Relaxed structures from a DFT study of SiMe3Cl adsorbed on hydroxylated α-Al2O3(0001), with 15.3 bridging OH per nm²

They can include metastable forms and reference structures, such as a clean host or a free molecule. Learned potentials proposed many of the starting structures, and made any amorphous part.

A slab (Al49C3ClH30O84Si), relaxed in r2SCAN+rVV10 with the first 35 atoms held:
168
Lattice="12.5758 0 0 -6.2879 10.891 0 0 0 28" pbc="T T F"
Al 0.001 0 5
Al 8.085 1.556 5
Al 3.594 3.112 5
Al -0.897 4.668 5
Al 7.187 6.224 5
Al 2.696 7.78 5
Al -1.796 9.335 5
O 11.002 0.59 5.137
O 1.299 1.069 5.137
O 3.871 1.453 5.137
O 6.511 2.146 5.137
O 9.383 2.625 5.137
O -0.621 3.009 5.137
O 2.019 3.702 5.137
O 4.892 4.181 5.137
O 7.464 4.565 5.137
O -2.472 5.258 5.137
O 0.401 5.737 5.137
O 2.972 6.121 5.137
O 5.612 6.814 5.137
O -4.091 7.293 5.137
O -1.519 7.677 5.137
O 1.121 8.369 5.137
O 3.994 8.848 5.137
O 6.565 9.233 5.137
O -3.37 9.925 5.137
O -0.498 10.404 5.137
O 2.074 10.789 5.137
Al 5.391 1.038 6.002
Al 0.899 2.594 6.002
Al 8.984 4.149 6.002
Al 4.492 5.705 6.002
Al 0.001 7.261 6.002
Al -4.49 8.817 6.002
Al 3.594 10.373 6.002
Al 2.696 0.519 6.281
Al 10.78 2.075 6.281
Al 6.289 3.631 6.281
Al 1.797 5.187 6.281
Al -2.694 6.743 6.281
Al 5.39 8.298 6.281
Al 0.899 9.854 6.281
O 4.275 0.065 7.281
O 6.789 0.559 7.278
O 9.598 0.933 7.279
O -0.216 1.621 7.281
O 2.297 2.115 7.278
O 5.107 2.489 7.278
O 7.868 3.177 7.281
O 10.382 3.671 7.277
O 0.615 4.044 7.279
O 3.376 4.733 7.281
O 5.89 5.227 7.278
O 8.699 5.601 7.279
O -1.115 6.289 7.28
O 1.399 6.783 7.278
O 4.207 7.156 7.28
O 6.97 7.845 7.281
O -3.093 8.339 7.279
O -0.283 8.712 7.279
O 2.479 9.4 7.281
O 4.992 9.894 7.279
O -4.775 10.268 7.28
Al 3.595 3.11 8.148
Al 8.086 1.554 8.151
Al -0.897 4.667 8.151
Al 7.187 6.222 8.152
Al 2.695 7.778 8.153
Al -1.795 9.333 8.151
Al -6.287 10.89 8.151
Al 5.389 1.038 8.611
Al 0.895 2.595 8.611
Al 8.98 4.151 8.611
Al 4.487 5.707 8.612
Al -0.002 7.261 8.612
Al -4.494 8.817 8.612
Al 3.591 10.372 8.612
O 8.361 0.12 9.464
O 11.186 0.477 9.468
O 1.113 0.966 9.467
O 3.87 1.676 9.461
O 6.696 2.033 9.467
O 9.196 2.52 9.466
O -0.624 3.231 9.463
O 2.201 3.587 9.472
O 4.707 4.075 9.463
O 7.462 4.789 9.463
O -2.289 5.145 9.466
O 0.212 5.63 9.463
O 2.968 6.343 9.465
O 5.796 6.702 9.47
O 8.298 7.188 9.467
O -1.522 7.901 9.463
O 1.305 8.258 9.466
O 3.807 8.743 9.468
O 6.565 9.457 9.466
O -3.188 9.813 9.47
O -0.685 10.3 9.467
Al 2.697 0.519 10.384
Al 10.778 2.074 10.385
Al 6.292 3.63 10.385
Al 1.792 5.184 10.394
Al -2.693 6.74 10.386
Al 5.39 8.298 10.389
Al 0.9 9.851 10.386
Al 12.555 0.022 10.721
Al 8.062 1.575 10.722
Al 3.576 3.133 10.715
Al -0.921 4.686 10.721
Al 7.164 6.245 10.724
Al 2.671 7.796 10.726
Al -1.819 9.354 10.723
O 6.938 0.443 11.611
H 4.832 0.595 11.643
O 9.604 1.099 11.569
O -0.421 1.549 11.621
O 2.465 2 11.623
H 0.319 2.18 11.62
O 5.118 2.655 11.562
O 7.663 3.097 11.628
O -2.048 3.556 11.609
H 8.417 3.711 11.649
O 0.617 4.212 11.577
O 3.176 4.657 11.618
O 6.04 5.11 11.611
H 3.92 5.284 11.634
O 8.706 5.766 11.567
O -1.322 6.209 11.624
O 1.537 6.668 11.6
H -0.566 6.819 11.647
O 4.215 7.323 11.568
O 6.764 7.766 11.631
O -2.943 8.222 11.612
O -0.277 8.879 11.567
O 2.271 9.319 11.63
O 5.144 9.782 11.613
O -4.768 10.443 11.573
O -2.215 10.878 11.63
H 7.519 8.378 11.654
H 3.026 9.933 11.652
H 7.338 0.152 12.434
H 2.909 1.68 12.413
H -1.653 3.285 12.441
H 6.432 4.822 12.438
H -2.544 7.932 12.435
H 5.542 9.492 12.437
H 9.77 1.368 12.472
H 5.297 2.897 12.47
H 0.741 4.512 12.481
H 8.881 6.016 12.473
H 1.852 6.403 12.468
H 4.376 7.569 12.478
H -0.105 9.124 12.475
H -4.612 10.723 12.475
H 0.959 2.06 13.744
H 3.63 3.868 13.67
C 3.713 3.628 14.734
C 1.076 2.029 14.828
Cl 0.957 5.21 14.829
H 4.254 2.684 14.857
H 1.607 1.108 15.092
H 4.291 4.419 15.218
H 0.079 1.975 15.272
Si 2.01 3.503 15.46
C 2.029 3.557 17.319
H 2.571 2.693 17.713
H 1.018 3.535 17.727
H 2.523 4.459 17.683

A slab (Al49C3ClH30O84Si), relaxed in r2SCAN+rVV10 with the first 35 atoms held:
168
Lattice="12.5758 0 0 -6.2879 10.891 0 0 0 28" pbc="T T F"
Al 0.001 0 5
Al 8.085 1.556 5
Al 3.594 3.112 5
Al -0.897 4.668 5
Al 7.187 6.224 5
Al 2.696 7.78 5
Al -1.796 9.335 5
O 11.002 0.59 5.137
O 1.299 1.069 5.137
O 3.871 1.453 5.137
O 6.511 2.146 5.137
O 9.383 2.625 5.137
O -0.621 3.009 5.137
O 2.019 3.702 5.137
O 4.892 4.181 5.137
O 7.464 4.565 5.137
O -2.472 5.258 5.137
O 0.401 5.737 5.137
O 2.972 6.121 5.137
O 5.612 6.814 5.137
O -4.091 7.293 5.137
O -1.519 7.677 5.137
O 1.121 8.369 5.137
O 3.994 8.848 5.137
O 6.565 9.233 5.137
O -3.37 9.925 5.137
O -0.498 10.404 5.137
O 2.074 10.789 5.137
Al 5.391 1.038 6.002
Al 0.899 2.594 6.002
Al 8.984 4.149 6.002
Al 4.492 5.705 6.002
Al 0.001 7.261 6.002
Al -4.49 8.817 6.002
Al 3.594 10.373 6.002
Al 2.696 0.519 6.28
Al 10.78 2.075 6.281
Al 6.289 3.631 6.281
Al 1.797 5.187 6.281
Al -2.694 6.743 6.281
Al 5.39 8.298 6.282
Al 0.899 9.854 6.281
O 4.275 0.066 7.28
O 6.789 0.56 7.278
O 9.598 0.933 7.279
O -0.216 1.621 7.28
O 2.298 2.114 7.277
O 5.107 2.489 7.279
O 7.868 3.177 7.281
O 10.381 3.671 7.278
O 0.615 4.045 7.277
O 3.377 4.734 7.28
O 5.891 5.227 7.278
O 8.7 5.601 7.28
O -1.115 6.289 7.281
O 1.399 6.783 7.279
O 4.208 7.156 7.28
O 6.971 7.845 7.281
O -3.092 8.339 7.279
O -0.283 8.712 7.279
O 2.478 9.4 7.282
O 4.992 9.894 7.279
O -4.775 10.268 7.279
Al -1.794 9.335 8.149
Al 8.086 1.554 8.151
Al 3.594 3.111 8.15
Al -0.897 4.666 8.15
Al 7.187 6.222 8.151
Al 2.696 7.777 8.155
Al -6.287 10.89 8.151
Al 5.387 1.04 8.611
Al 0.897 2.594 8.611
Al 8.981 4.15 8.612
Al 4.488 5.706 8.613
Al -0.002 7.261 8.611
Al -4.494 8.818 8.611
Al 3.591 10.372 8.612
O 8.361 0.121 9.464
O 11.185 0.477 9.468
O 1.112 0.964 9.466
O 3.869 1.676 9.463
O 6.695 2.034 9.47
O 9.197 2.521 9.466
O -0.625 3.231 9.458
O 2.205 3.589 9.462
O 4.708 4.076 9.464
O 7.463 4.789 9.465
O -2.29 5.144 9.472
O 0.213 5.63 9.463
O 2.968 6.344 9.464
O 5.797 6.701 9.468
O 8.3 7.189 9.467
O -1.519 7.901 9.465
O 1.301 8.256 9.474
O 3.805 8.743 9.469
O 6.563 9.455 9.465
O -3.187 9.814 9.468
O -0.684 10.303 9.463
Al 2.695 0.519 10.388
Al 10.781 2.073 10.384
Al 6.289 3.63 10.388
Al 1.797 5.181 10.39
Al -2.693 6.742 10.385
Al 5.389 8.296 10.389
Al 0.901 9.854 10.386
Al 12.553 0.02 10.722
Al 8.064 1.578 10.723
Al 3.572 3.132 10.72
Al -0.913 4.683 10.72
Al 7.165 6.244 10.721
Al 2.67 7.795 10.731
Al -1.82 9.359 10.716
O 6.945 0.444 11.617
H 4.815 0.609 11.65
O 9.605 1.102 11.569
O -0.421 1.543 11.626
O 2.443 2.001 11.605
H 0.332 2.158 11.644
O 5.113 2.654 11.568
O 7.663 3.099 11.63
O -2.036 3.555 11.618
O 0.625 4.208 11.556
O 3.172 4.652 11.621
O 6.041 5.111 11.611
H 3.922 5.269 11.649
O 8.706 5.772 11.577
O -1.311 6.213 11.621
O 1.545 6.663 11.615
H -0.55 6.819 11.626
O 4.216 7.321 11.566
O 6.765 7.765 11.63
O -2.937 8.222 11.615
O -0.282 8.896 11.578
O 2.273 9.321 11.63
O 5.14 9.779 11.61
H 3.03 9.93 11.649
O -4.769 10.434 11.569
O -2.22 10.878 11.628
H 8.415 3.714 11.658
H 7.514 8.383 11.65
H 7.364 0.154 12.431
H 2.823 1.732 12.444
H -1.619 3.25 12.428
H 6.437 4.825 12.437
H 1.909 6.351 12.448
H -2.517 7.937 12.43
H 5.531 9.492 12.438
H 9.771 1.371 12.472
H 5.274 2.917 12.473
H 0.817 4.4 12.476
H 8.839 6.072 12.477
H 4.383 7.556 12.478
H -0.16 9.252 12.459
H -4.603 10.699 12.473
H -1.822 5.282 13.72
H 0.194 7.622 13.674
Cl 1.362 4.833 14.785
C -1.806 5.238 14.812
C 0.037 7.7 14.752
H -0.827 8.347 14.934
H -1.905 4.198 15.132
H -2.675 5.786 15.192
H 0.917 8.174 15.19
Si -0.245 6.006 15.455
C -0.166 5.987 17.313
H -0.282 4.975 17.703
H 0.787 6.381 17.671
H -0.965 6.604 17.732

A slab (Al49C3ClH30O84Si), relaxed in r2SCAN+rVV10 with the first 35 atoms held:
168
Lattice="12.5758 0 0 -6.2879 10.891 0 0 0 28" pbc="T T F"
Al 0.001 0 5
Al 8.085 1.556 5
Al 3.594 3.112 5
Al -0.897 4.668 5
Al 7.187 6.224 5
Al 2.696 7.78 5
Al -1.796 9.335 5
O 11.002 0.59 5.137
O 1.299 1.069 5.137
O 3.871 1.453 5.137
O 6.511 2.146 5.137
O 9.383 2.625 5.137
O -0.621 3.009 5.137
O 2.019 3.702 5.137
O 4.892 4.181 5.137
O 7.464 4.565 5.137
O -2.472 5.258 5.137
O 0.401 5.737 5.137
O 2.972 6.121 5.137
O 5.612 6.814 5.137
O -4.091 7.293 5.137
O -1.519 7.677 5.137
O 1.121 8.369 5.137
O 3.994 8.848 5.137
O 6.565 9.233 5.137
O -3.37 9.925 5.137
O -0.498 10.404 5.137
O 2.074 10.789 5.137
Al 5.391 1.038 6.002
Al 0.899 2.594 6.002
Al 8.984 4.149 6.002
Al 4.492 5.705 6.002
Al 0.001 7.261 6.002
Al -4.49 8.817 6.002
Al 3.594 10.373 6.002
Al 2.696 0.519 6.281
Al 10.78 2.075 6.281
Al 6.289 3.631 6.281
Al 1.797 5.187 6.281
Al -2.694 6.742 6.28
Al 5.39 8.299 6.281
Al 0.899 9.854 6.281
O 4.275 0.066 7.28
O 6.788 0.559 7.278
O 9.597 0.933 7.28
O -0.216 1.622 7.281
O 2.297 2.115 7.278
O 5.106 2.489 7.279
O 7.869 3.177 7.282
O 10.382 3.67 7.278
O 0.615 4.044 7.279
O 3.377 4.733 7.281
O 5.891 5.227 7.279
O 8.7 5.6 7.279
O -1.114 6.288 7.28
O 1.399 6.782 7.278
O 4.208 7.156 7.279
O 6.97 7.845 7.281
O -3.093 8.339 7.277
O -0.283 8.711 7.277
O 2.479 9.401 7.28
O 4.992 9.894 7.278
O -4.775 10.268 7.279
Al -0.897 4.666 8.15
Al -1.795 9.334 8.148
Al 0.001 -0.001 8.15
Al 8.085 1.554 8.153
Al 3.595 3.11 8.151
Al 7.188 6.222 8.151
Al 2.696 7.778 8.151
Al 5.388 1.037 8.612
Al 0.896 2.595 8.612
Al 8.98 4.148 8.611
Al 4.489 5.706 8.612
Al -0.001 7.262 8.61
Al -4.494 8.818 8.611
Al 3.589 10.373 8.613
O 8.358 0.12 9.465
O 11.185 0.478 9.468
O 1.112 0.965 9.467
O 3.869 1.677 9.464
O 6.694 2.034 9.468
O 9.196 2.52 9.468
O -0.623 3.232 9.464
O 2.203 3.589 9.47
O 4.706 4.077 9.467
O 7.463 4.789 9.465
O -2.289 5.144 9.467
O 0.214 5.631 9.465
O 2.971 6.344 9.464
O 5.796 6.701 9.47
O 8.297 7.188 9.465
O -1.523 7.898 9.457
O 1.306 8.257 9.464
O 3.808 8.744 9.466
O 6.564 9.456 9.466
O -3.189 9.813 9.469
O -0.685 10.296 9.462
Al 2.696 0.518 10.386
Al 10.778 2.073 10.388
Al 6.29 3.629 10.387
Al 1.799 5.186 10.388
Al -2.695 6.741 10.379
Al 5.39 8.297 10.389
Al 0.898 9.85 10.393
Al 12.553 0.021 10.72
Al 8.06 1.571 10.727
Al 3.572 3.133 10.723
Al -0.919 4.686 10.72
Al 7.165 6.244 10.723
Al 2.673 7.801 10.721
Al -1.812 9.353 10.716
O 6.925 0.444 11.601
H 4.835 0.593 11.644
O 9.604 1.099 11.567
O -0.423 1.542 11.629
O 2.45 1.998 11.614
H 0.329 2.159 11.648
O 5.113 2.657 11.569
O 7.662 3.096 11.631
O -2.044 3.558 11.613
O 0.621 4.211 11.569
O 3.169 4.654 11.63
O 6.043 5.11 11.613
O 8.709 5.77 11.57
O -1.314 6.217 11.618
O 1.544 6.669 11.605
H -0.56 6.833 11.62
O 4.213 7.323 11.57
O 6.765 7.765 11.632
O -2.947 8.225 11.602
O -0.278 8.874 11.56
O 2.27 9.319 11.626
O 5.143 9.779 11.611
O -4.771 10.441 11.578
O -2.214 10.877 11.62
H 8.418 3.706 11.651
H 3.919 5.271 11.654
H 7.517 8.382 11.651
H 3.017 9.941 11.654
H 2.857 1.712 12.436
H -1.647 3.266 12.436
H 6.443 4.819 12.435
H 1.924 6.401 12.445
H -2.559 7.935 12.43
H 5.542 9.493 12.436
H 7.25 0.163 12.46
H 9.769 1.341 12.478
H 5.282 2.913 12.474
H 0.794 4.468 12.473
H 8.872 6.033 12.475
H 4.37 7.593 12.474
H -0.09 9.076 12.48
H -4.637 10.741 12.477
H -2.808 9.963 13.642
H -1.641 6.753 13.876
C -3.02 9.796 14.702
H -4.019 9.36 14.795
C -1.891 6.912 14.93
Cl 0.136 9.372 14.908
H -2.906 6.542 15.104
H -3.024 10.768 15.201
H -1.21 6.288 15.514
Si -1.76 8.682 15.487
C -1.814 8.787 17.343
H -2.78 8.432 17.712
H -1.681 9.815 17.684
H -1.034 8.175 17.797

A slab (Al49C3ClH30O84Si), relaxed in r2SCAN+rVV10 with the first 35 atoms held:
168
Lattice="12.5758 0 0 -6.2879 10.891 0 0 0 28" pbc="T T F"
Al 0.001 0 5
Al 8.085 1.556 5
Al 3.594 3.112 5
Al -0.897 4.668 5
Al 7.187 6.224 5
Al 2.696 7.78 5
Al -1.796 9.335 5
O 11.002 0.59 5.137
O 1.299 1.069 5.137
O 3.871 1.453 5.137
O 6.511 2.146 5.137
O 9.383 2.625 5.137
O -0.621 3.009 5.137
O 2.019 3.702 5.137
O 4.892 4.181 5.137
O 7.464 4.565 5.137
O -2.472 5.258 5.137
O 0.401 5.737 5.137
O 2.972 6.121 5.137
O 5.612 6.814 5.137
O -4.091 7.293 5.137
O -1.519 7.677 5.137
O 1.121 8.369 5.137
O 3.994 8.848 5.137
O 6.565 9.233 5.137
O -3.37 9.925 5.137
O -0.498 10.404 5.137
O 2.074 10.789 5.137
Al 5.391 1.038 6.002
Al 0.899 2.594 6.002
Al 8.984 4.149 6.002
Al 4.492 5.705 6.002
Al 0.001 7.261 6.002
Al -4.49 8.817 6.002
Al 3.594 10.373 6.002
Al 2.696 0.519 6.28
Al 10.78 2.075 6.281
Al 6.289 3.631 6.281
Al 1.797 5.187 6.281
Al -2.694 6.743 6.281
Al 5.39 8.298 6.281
Al 0.899 9.854 6.281
O 4.275 0.066 7.28
O 6.789 0.56 7.278
O 9.598 0.933 7.279
O -0.216 1.621 7.28
O 2.298 2.114 7.277
O 5.107 2.489 7.279
O 7.868 3.177 7.281
O 10.381 3.671 7.278
O 0.615 4.045 7.277
O 3.377 4.734 7.28
O 5.891 5.227 7.278
O 8.7 5.601 7.279
O -1.115 6.289 7.281
O 1.399 6.783 7.279
O 4.208 7.156 7.28
O 6.971 7.845 7.281
O -3.092 8.339 7.278
O -0.283 8.712 7.279
O 2.478 9.4 7.282
O 4.992 9.894 7.279
O -4.775 10.268 7.279
Al -0.897 4.666 8.15
Al -1.794 9.335 8.149
Al 8.086 1.554 8.151
Al 3.594 3.111 8.15
Al 7.187 6.222 8.15
Al 2.696 7.777 8.155
Al -6.287 10.89 8.151
Al 5.387 1.04 8.611
Al 0.897 2.594 8.611
Al 8.981 4.15 8.611
Al 4.488 5.706 8.613
Al -0.002 7.261 8.611
Al -4.494 8.818 8.611
Al 3.59 10.372 8.612
O 8.361 0.121 9.464
O 11.185 0.477 9.467
O 1.112 0.964 9.465
O 3.869 1.676 9.463
O 6.695 2.034 9.469
O 9.197 2.521 9.466
O -0.625 3.231 9.458
O 2.205 3.589 9.462
O 4.708 4.076 9.464
O 7.463 4.789 9.465
O -2.29 5.144 9.472
O 0.213 5.63 9.463
O 2.968 6.344 9.464
O 5.797 6.701 9.468
O 8.3 7.189 9.467
O -1.519 7.901 9.465
O 1.301 8.256 9.474
O 3.805 8.742 9.468
O 6.563 9.455 9.464
O -3.187 9.814 9.468
O -0.684 10.302 9.463
Al 2.695 0.519 10.388
Al 10.781 2.073 10.384
Al 6.289 3.63 10.388
Al 1.797 5.181 10.39
Al -2.693 6.742 10.385
Al 5.389 8.296 10.388
Al 0.901 9.854 10.386
Al 12.553 0.02 10.722
Al 8.064 1.578 10.722
Al 3.572 3.132 10.72
Al -0.914 4.683 10.72
Al 7.165 6.244 10.721
Al 2.67 7.794 10.73
Al -1.82 9.359 10.716
O 6.945 0.444 11.616
H 4.815 0.609 11.649
O 9.605 1.102 11.568
O -0.421 1.543 11.626
O 2.443 2.001 11.605
H 0.332 2.158 11.643
O 5.113 2.654 11.567
O 7.663 3.099 11.63
O -2.037 3.555 11.617
O 0.625 4.208 11.555
O 3.172 4.652 11.621
O 6.041 5.111 11.61
H 3.922 5.269 11.649
O 8.706 5.772 11.577
O -1.311 6.213 11.621
O 1.545 6.663 11.615
H -0.55 6.818 11.626
O 4.216 7.32 11.566
O 6.764 7.765 11.63
O -2.937 8.222 11.615
H 7.514 8.383 11.65
O -0.282 8.896 11.578
O 2.273 9.32 11.63
O 5.14 9.779 11.61
H 3.03 9.93 11.649
O -4.769 10.434 11.569
O -2.22 10.878 11.628
H 8.415 3.714 11.658
H 7.364 0.154 12.431
H 2.823 1.732 12.444
H -1.62 3.25 12.428
H 6.437 4.824 12.436
H 1.911 6.35 12.447
H -2.517 7.937 12.43
H 5.531 9.492 12.438
H 9.771 1.37 12.471
H 5.274 2.917 12.473
H 0.816 4.4 12.476
H 8.838 6.073 12.476
H 4.384 7.556 12.478
H -0.158 9.249 12.459
H -4.603 10.699 12.473
H -1.825 5.294 13.718
H 0.196 7.615 13.672
Cl 1.344 4.816 14.795
C -1.819 5.253 14.811
C 0.047 7.697 14.751
H -0.807 8.355 14.938
H -1.932 4.216 15.134
H -2.683 5.814 15.183
H 0.936 8.161 15.183
Si -0.252 6.007 15.459
C -0.18 5.992 17.317
H -0.308 4.981 17.709
H 0.775 6.376 17.678
H -0.974 6.618 17.732
